Relaxed structures: Fm-3m ThO2(110) on F-43m AlP(110)

1 cell of ThO2(110) on 1 of AlP(110), with [1-10] along [1-10]; the film is strained by −2.2% and −2.2% in the plane and +2.4% along its normal. The learned potential PET-MAD placed the film on the substrate, for up to three pairs of terminations. DFT then relaxed up to 6 Å on each side of the interface, with the rest of the substrate held and the rest of the film rigid, and the same atoms of each slab alone.

The interface (10 Al, 20 O, 10 P and 10 Th atoms), relaxed in r2SCAN+rVV10:
50
Lattice="3.8633 0 0 0 5.4636 0 0 0 51.2" pbc="T T F"
P 3.858 1.223 6.728
Al 1.927 2.326 7.336
Al 3.863 0.003 8.75
P 1.93 4.099 8.845
P 0 1.342 10.744
Al 1.933 2.717 10.782
Al 0 0 12.69
P 1.932 4.098 12.69
P 0 1.366 14.622
Al 1.932 2.732 14.622
Al 0 0 16.553
P 1.932 4.098 16.553
P 0 1.366 18.485
Al 1.932 2.732 18.485
P 1.931 4.117 20.391
Al 3.862 0.023 20.456
Al 1.929 2.738 22.294
P 3.861 1.368 22.439
P 1.929 4.088 24.195
Al 3.86 5.344 24.338
O 3.86 0.714 25.953
Th 1.928 2.162 26.396
O 3.859 3.296 26.681
O 1.928 0.76 28.29
Th 3.86 4.81 28.362
O 1.927 3.48 28.455
O 3.859 0.736 30.376
Th 1.928 2.113 30.391
O 3.859 3.497 30.399
O 1.928 0.763 32.406
O 1.926 3.457 32.403
Th 3.859 4.842 32.404
O 3.858 0.726 34.426
Th 1.927 2.11 34.427
O 3.86 3.495 34.429
O 1.926 3.457 36.449
O 1.928 0.763 36.452
Th 3.859 4.842 36.45
O 3.858 0.726 38.472
Th 1.927 2.11 38.474
O 3.86 3.495 38.475
O 1.926 0.757 40.491
O 1.926 3.456 40.49
Th 3.86 4.84 40.478
O 3.859 0.705 42.506
O 3.861 3.506 42.506
Th 1.929 2.105 42.614
O 1.927 0.68 44.446
O 1.927 3.522 44.45
Th 0.001 4.835 44.355

The strained slab of Fm-3m ThO2(110) alone (20 O and 10 Th atoms), relaxed in r2SCAN+rVV10:
30
Lattice="3.8633 0 0 0 5.4636 0 0 0 32" pbc="T T F"
O 3.857 0.806 6.971
O 3.857 3.431 6.971
Th 1.925 2.119 7.066
O 1.925 0.78 8.931
O 1.925 3.458 8.931
Th 3.857 4.851 8.859
O 3.857 0.74 10.95
O 3.857 3.499 10.948
Th 1.925 2.12 10.975
O 1.926 0.773 12.967
O 1.924 3.468 12.964
Th 3.857 4.852 12.966
O 3.856 0.736 14.987
Th 1.925 2.12 14.989
O 3.857 3.505 14.99
O 1.926 0.773 17.013
O 1.924 3.468 17.01
Th 3.857 4.852 17.012
O 3.856 0.736 19.033
Th 1.925 2.12 19.035
O 3.857 3.505 19.036
Th 3.858 4.851 21.039
O 1.924 0.768 21.052
O 1.924 3.466 21.052
O 3.857 0.715 23.067
O 3.858 3.517 23.068
Th 1.926 2.116 23.175
Th 3.862 4.846 24.916
O 1.925 0.69 25.008
O 1.925 3.532 25.011
